Relaxed surfaces of Sr2AlIrO6 (Fm-3m)

Miller indices refer to the conventional cell with roughly a = 7.8 Å. A slab's termination, or an adsorbate's site, needn't be the most stable one. Unless it was free, the lattice is the bulk crystal's, which may come from another functional.

A (100) slab (6 Al, 6 Ir, 36 O and 12 Sr atoms), relaxed in r2SCAN with the first 20 atoms held:
60
Lattice="5.4482 0 0 0 10.9035 0 0 0 25.0686" pbc="T T F"
O 1.338 1.336 11.554
O 4.11 1.336 11.554
Ir 2.724 2.722 11.554
O 1.338 4.109 11.555
O 4.11 4.109 11.555
Al 0 5.448 11.554
O 1.338 6.787 11.554
O 4.11 6.787 11.554
Ir 2.724 8.174 11.554
O 1.338 9.561 11.555
O 4.11 9.561 11.555
Al 0 10.9 11.554
O 0 5.446 13.447
O 0 10.898 13.447
Sr 0 2.72 13.481
O 2.724 2.721 13.515
Sr 2.724 5.447 13.481
Sr 0 8.172 13.481
O 2.724 8.173 13.515
Sr 2.724 10.899 13.481
Ir 0 0.007 7.712
O 1.386 1.396 7.692
O 4.062 1.396 7.692
O 1.386 4.071 7.692
O 4.062 4.071 7.692
Ir 0 5.459 7.712
O 1.386 6.847 7.692
O 4.062 6.847 7.692
O 1.386 9.522 7.692
O 4.062 9.522 7.692
Al 2.724 2.734 7.805
Al 2.724 8.185 7.805
Sr 2.724 0.001 9.53
Sr 0 2.732 9.533
Sr 2.724 5.453 9.53
Sr 0 8.183 9.533
O 0 0.009 9.613
O 2.724 2.726 9.609
O 0 5.461 9.613
O 2.724 8.178 9.609
O 1.386 1.378 15.408
O 4.062 1.378 15.408
O 1.386 4.059 15.41
O 4.062 4.059 15.41
Ir 0 5.444 15.413
O 1.386 6.83 15.408
O 4.062 6.83 15.408
O 1.386 9.511 15.41
O 4.062 9.511 15.41
Ir 0 10.896 15.413
Al 2.724 2.719 15.487
Al 2.724 8.171 15.487
Sr 0 2.718 17.178
Sr 2.724 5.446 17.18
Sr 0 8.17 17.178
Sr 2.724 10.897 17.18
O 2.724 2.719 17.353
O 0 5.447 17.381
O 2.724 8.17 17.353
O 0 10.898 17.381

A (110) slab (8 Al, 8 Ir, 48 O and 16 Sr atoms), relaxed in r2SCAN:
80
Lattice="9.4366 0 0 3.1455 8.9056 0 0 0 26.3449" pbc="T T F"
O 8.615 1.158 7.757
O 7.113 3.294 7.757
O 5.469 5.611 7.757
O 3.967 7.747 7.757
Ir 0 0 8.889
O 1.714 1.216 8.875
O 4.577 3.237 8.875
Ir 6.291 4.453 8.889
O 8.005 5.669 8.875
O 10.868 7.689 8.875
Sr 6.426 1.212 9.087
Sr 9.302 3.241 9.087
Sr 3.281 5.664 9.087
Sr 6.156 7.694 9.087
Al 3.146 2.226 9.354
Al 9.437 6.679 9.354
O 3.97 1.052 10.296
O 2.321 3.401 10.296
O 10.261 5.505 10.296
O 8.612 7.853 10.296
O 8.636 1.132 10.426
O 7.091 3.321 10.426
O 5.491 5.585 10.426
O 3.946 7.774 10.426
Ir 4.718 0 11.793
Sr 1.505 1.066 11.84
O 6.308 1.131 11.777
Al 7.864 2.226 11.795
O 9.42 3.322 11.777
Sr 4.786 3.387 11.84
Ir 1.573 4.453 11.793
Sr 7.796 5.519 11.84
O 3.162 5.584 11.777
Al 4.718 6.679 11.795
O 6.274 7.775 11.777
Sr 11.077 7.84 11.84
O 8.638 1.125 13.121
O 7.089 3.328 13.121
O 5.493 5.578 13.121
O 3.944 7.781 13.121
O 3.92 1.125 13.224
O 2.371 3.328 13.224
O 10.211 5.578 13.224
O 8.662 7.781 13.224
Sr 6.223 1.066 14.505
Sr 9.505 3.387 14.505
Sr 3.078 5.519 14.505
Sr 6.359 7.84 14.505
Ir 0 0 14.551
O 1.589 1.131 14.568
Al 3.146 2.226 14.55
O 4.702 3.322 14.568
Ir 6.291 4.453 14.552
O 7.88 5.584 14.568
Al 9.437 6.679 14.55
O 10.993 7.775 14.568
O 3.918 1.132 15.919
O 2.373 3.321 15.919
O 10.209 5.585 15.919
O 8.664 7.774 15.919
O 8.688 1.052 16.049
O 7.04 3.401 16.049
O 5.543 5.505 16.049
O 3.894 7.853 16.049
Al 7.864 2.226 16.991
Al 4.718 6.679 16.991
Sr 1.708 1.212 17.258
Sr 4.583 3.241 17.258
Sr 7.999 5.664 17.258
Sr 10.874 7.694 17.258
Ir 4.718 0 17.456
O 6.432 1.216 17.469
O 9.295 3.237 17.469
Ir 1.573 4.453 17.456
O 3.287 5.669 17.469
O 6.15 7.689 17.469
O 3.897 1.158 18.588
O 2.394 3.294 18.588
O 10.188 5.611 18.588
O 8.685 7.747 18.588

A (210) slab (12 Al, 12 Ir, 72 O and 24 Sr atoms), relaxed in r2SCAN with the first 60 atoms held:
120
Lattice="9.4448 0 0 3.1428 14.0678 0 0 0 26.6455" pbc="T T F"
O 4.693 2.098 11.146
O 10.987 9.132 11.146
Sr 9.442 2.111 11.162
O 3.172 5.64 11.177
Sr 7.868 5.627 11.161
Sr 6.291 9.145 11.162
Sr 4.717 12.661 11.161
O 9.466 12.674 11.177
O 7.095 1.024 12.023
O 2.372 1.062 11.992
Ir 6.294 2.814 12.023
O 5.493 4.604 12.023
Al 4.718 6.331 12.023
O 3.944 8.058 12.023
O 8.666 8.096 11.992
Ir 3.143 9.848 12.023
O 11.786 11.637 12.023
Al 11.012 13.365 12.023
O 10.215 4.566 12.054
O 7.064 11.6 12.054
Sr 4.72 0.001 12.885
Sr 3.146 3.517 12.884
O 7.895 3.53 12.9
O 6.264 7.022 12.869
Sr 11.013 7.035 12.885
O 4.744 10.564 12.9
Sr 9.439 10.551 12.884
O 12.558 14.056 12.869
Ir 1.571 0.704 13.746
O 0.77 2.494 13.746
Al 9.441 4.221 13.746
O 8.666 5.948 13.746
O 3.944 5.986 13.715
Ir 7.865 7.738 13.746
O 7.064 9.527 13.746
Al 6.29 11.255 13.746
O 5.515 12.982 13.746
O 10.238 13.02 13.715
O 5.493 2.456 13.776
O 2.342 9.49 13.776
O 3.172 1.42 14.623
Sr 7.868 1.407 14.607
O 1.542 4.912 14.592
Sr 6.291 4.925 14.608
Sr 4.717 8.441 14.607
O 9.466 8.454 14.623
O 7.836 11.946 14.592
Sr 3.14 11.958 14.608
O 8.666 3.876 15.438
O 5.515 10.91 15.438
O 0.77 0.346 15.499
O 5.493 0.384 15.469
Al 4.718 2.111 15.469
O 3.944 3.838 15.469
Ir 3.143 5.628 15.469
O 2.342 7.418 15.469
O 7.064 7.38 15.499
Al 11.012 9.145 15.469
O 10.238 10.872 15.469
Ir 9.437 12.662 15.469
O 5.974 6.897 6.768
O 12.267 13.93 6.768
Ir 0.055 0.027 8.43
Ir 6.349 7.061 8.43
O 8.408 1.854 8.483
O 6.987 5.033 8.477
O 5.257 8.888 8.483
O 3.836 12.067 8.477
O 2.537 5.361 8.688
O 8.831 12.395 8.688
Al 8.009 3.584 8.799
Al 4.858 10.618 8.799
O 1.519 0.68 9.534
Sr 6.369 0.653 9.546
O 9.427 4.215 9.542
Sr 4.724 4.313 9.546
Sr 3.218 7.687 9.546
O 7.813 7.714 9.534
O 6.276 11.249 9.542
Sr 11.018 11.347 9.546
O 6.985 3.128 10.208
Ir 1.607 4.946 10.219
O 5.457 6.662 10.212
O 3.834 10.162 10.208
Ir 7.901 11.98 10.219
O 11.751 13.696 10.212
O 2.495 3.129 10.254
O 10.288 6.813 10.252
O 8.789 10.163 10.254
O 7.137 13.847 10.252
Al 3.027 1.359 10.414
Al 9.321 8.393 10.414
O 6.317 2.827 16.275
Sr 1.587 2.886 16.328
Sr 9.506 6.302 16.327
O 3.166 9.861 16.275
Sr 7.881 9.92 16.328
Sr 6.355 13.336 16.327
O 4.702 6.328 16.466
O 10.996 13.362 16.466
Al 6.213 7.002 16.952
Al 12.507 14.036 16.952
O 3.98 1.78 17.2
O 2.429 5.306 17.209
O 10.274 8.814 17.2
O 8.723 12.34 17.209
O 8.776 1.605 17.406
Ir 7.904 3.539 17.368
O 7.041 5.471 17.403
O 5.625 8.638 17.406
Ir 4.753 10.573 17.368
O 3.89 12.505 17.403
Sr 6.195 0.835 17.861
Sr 4.749 4.06 17.861
Sr 3.044 7.869 17.861
Sr 11.042 11.094 17.861
O 9.44 4.227 18.017
O 6.289 11.26 18.017
O 6.805 3.046 18.826
O 3.655 10.08 18.826

A (111) slab (8 Al, 8 Ir, 48 O and 16 Sr atoms), relaxed in r2SCAN:
80
Lattice="5.4482 0 0 0 9.4366 0 0 0 33.2112" pbc="T T F"
O 0 5.109 8.243
Al 0 3.434 8.306
O 2.724 0.336 8.584
O 1.403 2.674 8.732
O 4.045 2.674 8.732
Sr 2.724 5.154 8.793
Sr 0 9.398 8.881
O 1.371 7.299 8.963
O 4.077 7.299 8.963
Ir 2.724 1.646 9.85
Ir 0 6.416 9.87
O 1.329 0.724 10.948
O 4.119 0.724 10.948
O 1.386 5.373 10.91
O 4.062 5.373 10.91
Sr 2.724 7.947 11.044
O 2.724 3.095 11.168
O 0 7.795 11.245
Sr 0 3.153 11.268
Al 2.724 4.741 12.101
Al 0 0.021 12.155
O 2.724 6.349 13.108
O 0 1.602 13.178
Sr 2.724 1.577 13.277
O 1.383 4.026 13.285
O 4.065 4.026 13.285
Sr 0 6.297 13.271
O 1.344 8.762 13.294
O 4.104 8.762 13.294
Ir 0 3.157 14.406
Ir 2.724 7.874 14.37
Sr 0 0.007 15.495
O 1.389 2.289 15.482
O 4.059 2.289 15.482
Sr 2.724 4.724 15.477
O 1.337 7.004 15.455
O 4.111 7.004 15.455
O 0 4.696 15.606
O 2.724 9.402 15.609
Al 2.724 1.571 16.616
Al 0 6.301 16.602
O 2.724 3.176 17.612
O 0 7.906 17.609
Sr 0 3.148 17.741
O 1.335 5.582 17.736
O 4.113 5.582 17.736
Sr 2.724 7.865 17.723
O 1.387 0.868 17.763
O 4.062 0.868 17.763
Ir 2.724 4.715 18.812
Ir 0 9.434 18.848
Sr 2.724 1.575 19.947
O 1.341 3.846 19.933
O 4.107 3.846 19.933
Sr 0 6.295 19.941
O 1.38 8.546 19.924
O 4.068 8.546 19.924
O 2.724 6.27 20.04
O 0 1.522 20.11
Al 0 3.131 21.117
Al 2.724 7.85 21.063
Sr 2.724 4.719 21.95
O 2.724 0.077 21.973
O 0 4.777 22.05
Sr 0 9.361 22.174
O 1.338 2.499 22.309
O 4.11 2.499 22.309
O 1.395 7.148 22.27
O 4.053 7.148 22.27
Ir 2.724 1.456 23.348
Ir 0 6.226 23.368
O 1.353 0.573 24.255
O 4.095 0.573 24.255
Sr 2.724 7.91 24.337
Sr 0 2.718 24.425
O 1.321 5.198 24.486
O 4.127 5.198 24.486
O 0 7.536 24.634
Al 2.724 4.438 24.912
O 2.724 2.763 24.975

A (100) slab (12 Al, 12 Ir, 72 O and 24 Sr atoms), relaxed in r2SCAN:
120
Lattice="5.4482 0 0 0 21.807 0 0 0 27.029" pbc="T T F"
O 0 5.229 7.691
O 2.724 2.785 7.792
O 2.724 19.377 7.756
O 0 21.781 7.761
Sr 2.724 0.005 7.947
Sr 2.724 5.289 7.893
Sr 0 19.164 7.916
Sr 0 2.703 7.958
O 1.458 6.874 9.461
O 3.99 6.874 9.461
Al 2.724 18.957 9.514
Ir 0 5.549 9.572
O 1.391 12.273 9.575
O 4.057 12.273 9.575
O 1.324 17.695 9.551
O 4.124 17.695 9.551
O 1.38 1.396 9.687
O 4.068 1.396 9.687
Al 2.724 2.74 9.654
O 1.384 9.523 9.72
O 4.064 9.523 9.72
Ir 0 10.923 9.668
O 1.399 14.89 9.657
O 4.049 14.89 9.657
Ir 0 16.227 9.661
Ir 0 21.8 9.717
O 1.371 4.121 9.751
O 4.077 4.121 9.751
Al 2.724 8.243 9.796
Al 2.724 13.56 9.764
O 1.368 20.417 9.782
O 4.08 20.417 9.782
Sr 0 8.218 11.524
Sr 2.724 10.892 11.525
Sr 0 13.612 11.537
Sr 2.724 16.332 11.488
O 2.724 18.927 11.517
Sr 2.724 0.004 11.636
O 2.724 2.69 11.583
Sr 0 2.757 11.627
Sr 2.724 5.453 11.602
O 0 5.666 11.566
O 2.724 8.06 11.576
O 0 11.019 11.573
O 2.724 13.498 11.559
O 0 16.44 11.563
Sr 0 19.035 11.587
O 0 0.098 11.664
O 1.325 9.581 13.44
O 4.123 9.581 13.44
O 1.335 14.985 13.411
O 4.113 14.985 13.411
O 1.346 20.436 13.434
O 4.102 20.436 13.434
O 1.323 4.165 13.462
O 4.125 4.165 13.462
Al 0 5.515 13.456
Ir 2.724 8.197 13.531
Al 0 10.899 13.514
Ir 2.724 13.6 13.497
Ir 2.724 19.024 13.475
Al 0 21.802 13.515
O 1.346 1.361 13.595
O 4.102 1.361 13.595
Ir 2.724 2.774 13.555
O 1.335 6.812 13.618
O 4.113 6.812 13.618
O 1.325 12.217 13.589
O 4.123 12.217 13.589
Al 0 16.283 13.572
O 1.323 17.632 13.567
O 4.125 17.632 13.567
Sr 0 2.763 15.442
Sr 2.724 16.344 15.426
Sr 0 19.04 15.402
O 2.724 19.107 15.446
O 0 21.7 15.366
Sr 2.724 21.793 15.393
O 2.724 2.871 15.513
O 0 5.358 15.466
Sr 2.724 5.465 15.541
Sr 0 8.185 15.491
O 2.724 8.299 15.47
O 0 10.779 15.456
Sr 2.724 10.906 15.504
Sr 0 13.579 15.505
O 2.724 13.738 15.453
O 0 16.132 15.463
O 1.368 1.381 17.248
O 4.08 1.381 17.248
Al 2.724 13.555 17.233
Al 2.724 8.237 17.265
O 1.384 12.274 17.309
O 4.064 12.274 17.309
O 1.371 17.676 17.278
O 4.077 17.676 17.278
O 1.38 20.401 17.342
O 4.068 20.401 17.342
Ir 0 21.804 17.312
Ir 0 5.57 17.368
O 1.399 6.907 17.372
O 4.049 6.907 17.372
Ir 0 10.874 17.361
Al 2.724 19.057 17.375
Al 2.724 2.84 17.515
O 1.324 4.102 17.479
O 4.124 4.102 17.479
O 1.391 9.525 17.454
O 4.057 9.525 17.454
Ir 0 16.248 17.457
O 1.458 14.923 17.567
O 3.99 14.923 17.567
Sr 0 2.633 19.113
Sr 2.724 16.508 19.136
Sr 0 19.094 19.071
Sr 2.724 21.792 19.083
O 2.724 19.013 19.237
O 0 0.016 19.269
O 2.724 2.42 19.273
O 0 16.568 19.338

A (331) slab (12 Al, 12 Ir, 72 O and 24 Sr atoms, net moment 8.3 μB), relaxed in r2SCAN with the first 42 atoms held:
120
Lattice="10.8964 0 0 2.7241 11.8806 0 0 0 26.0103" pbc="T T F"
Ir 5.448 8.758 11.237
Ir 10.896 8.758 11.237
O 1.386 0.937 11.656
O 4.062 0.937 11.656
O 6.835 0.937 11.656
O 9.51 0.937 11.656
O 5.448 6.849 11.687
O 10.896 6.849 11.687
Sr 2.724 6.882 11.678
Sr 8.172 6.882 11.678
Al 5.448 5.007 12.121
Al 10.896 5.007 12.121
Sr 2.724 3.132 12.564
Sr 8.172 3.132 12.564
O 5.448 3.164 12.555
O 10.896 3.164 12.555
O 4.062 9.077 12.586
O 6.835 9.077 12.586
O 9.51 9.077 12.586
O 12.283 9.077 12.586
Ir 5.448 1.256 13.005
Ir 10.896 1.256 13.005
O 1.338 5.316 13.424
O 4.11 5.316 13.424
O 6.786 5.316 13.424
O 9.559 5.316 13.424
Sr 5.448 11.26 13.447
Sr 10.896 11.26 13.447
O 2.724 11.228 13.456
O 8.172 11.228 13.456
Al 2.724 9.385 13.889
Al 8.172 9.385 13.889
O 2.724 7.543 14.323
Sr 5.448 7.511 14.332
O 8.172 7.543 14.323
Sr 10.896 7.511 14.332
O 1.386 1.575 14.355
O 4.062 1.575 14.355
O 6.835 1.575 14.355
O 9.51 1.575 14.355
Ir 2.724 5.635 14.774
Ir 8.172 5.635 14.774
O 8.164 9.189 7.55
O 2.728 9.411 7.553
Sr 5.987 10.248 8.084
Sr 10.337 10.251 8.069
O 4.088 4.038 8.207
O 6.809 4.025 8.222
O 1.341 4.077 8.216
O 9.55 4.069 8.231
Ir 2.72 11.189 8.238
O 1.444 0.296 8.774
O 9.434 0.283 8.767
O 2.738 6.362 8.787
Al 8.167 8.037 8.816
Al 2.731 8.126 8.838
O 8.153 6.297 8.902
O 4.025 0.22 9.143
O 6.854 0.209 9.145
Sr 5.441 6.005 9.068
Sr 10.903 6.061 9.067
Sr 5.442 2.194 9.441
Ir 2.724 4.347 9.371
Ir 8.17 4.32 9.395
Sr 10.898 2.511 9.748
O 4.143 8.443 9.783
O 12.214 8.432 9.789
O 6.788 8.489 9.803
O 9.567 8.47 9.787
O 2.657 2.531 10.013
O 8.242 2.5 10.011
Al 2.754 0.649 10.315
Al 8.134 0.639 10.308
O 1.342 4.785 10.792
O 4.079 4.793 10.798
O 6.809 4.762 10.814
O 9.559 4.756 10.809
O 5.375 10.633 10.805
O 10.967 10.63 10.803
Sr 8.165 10.764 10.822
Sr 2.728 10.607 11.049
Sr 10.893 3.786 14.961
Sr 5.455 3.628 15.188
O 2.653 3.762 15.207
O 8.245 3.759 15.206
O 4.062 9.636 15.202
O 6.811 9.63 15.196
O 9.542 9.599 15.213
O 12.279 9.608 15.218
Al 2.762 1.872 15.702
Al 8.142 1.862 15.695
O 2.655 0.011 15.999
O 10.963 11.861 15.997
O 4.054 5.922 16.224
O 6.832 5.903 16.208
O 9.477 5.949 16.228
O 1.407 5.96 16.221
Sr 10.895 0 16.263
Sr 5.455 0.317 16.569
Ir 10.896 10.045 16.639
Ir 5.451 10.072 16.616
O 4.043 2.302 16.865
O 6.872 2.291 16.868
Sr 2.717 8.331 16.943
Sr 8.179 8.388 16.943
O 5.467 8.095 17.109
O 1.462 2.229 17.243
O 9.452 2.216 17.236
Al 10.89 6.266 17.172
Al 5.454 6.355 17.194
O 10.883 8.03 17.223
Ir 10.9 3.203 17.772
O 4.07 10.323 17.779
O 12.28 10.315 17.794
O 6.811 10.367 17.788
O 9.533 10.354 17.804
Sr 3.283 4.141 17.942
Sr 7.634 4.144 17.926
O 10.892 4.981 18.458
O 5.456 5.203 18.46
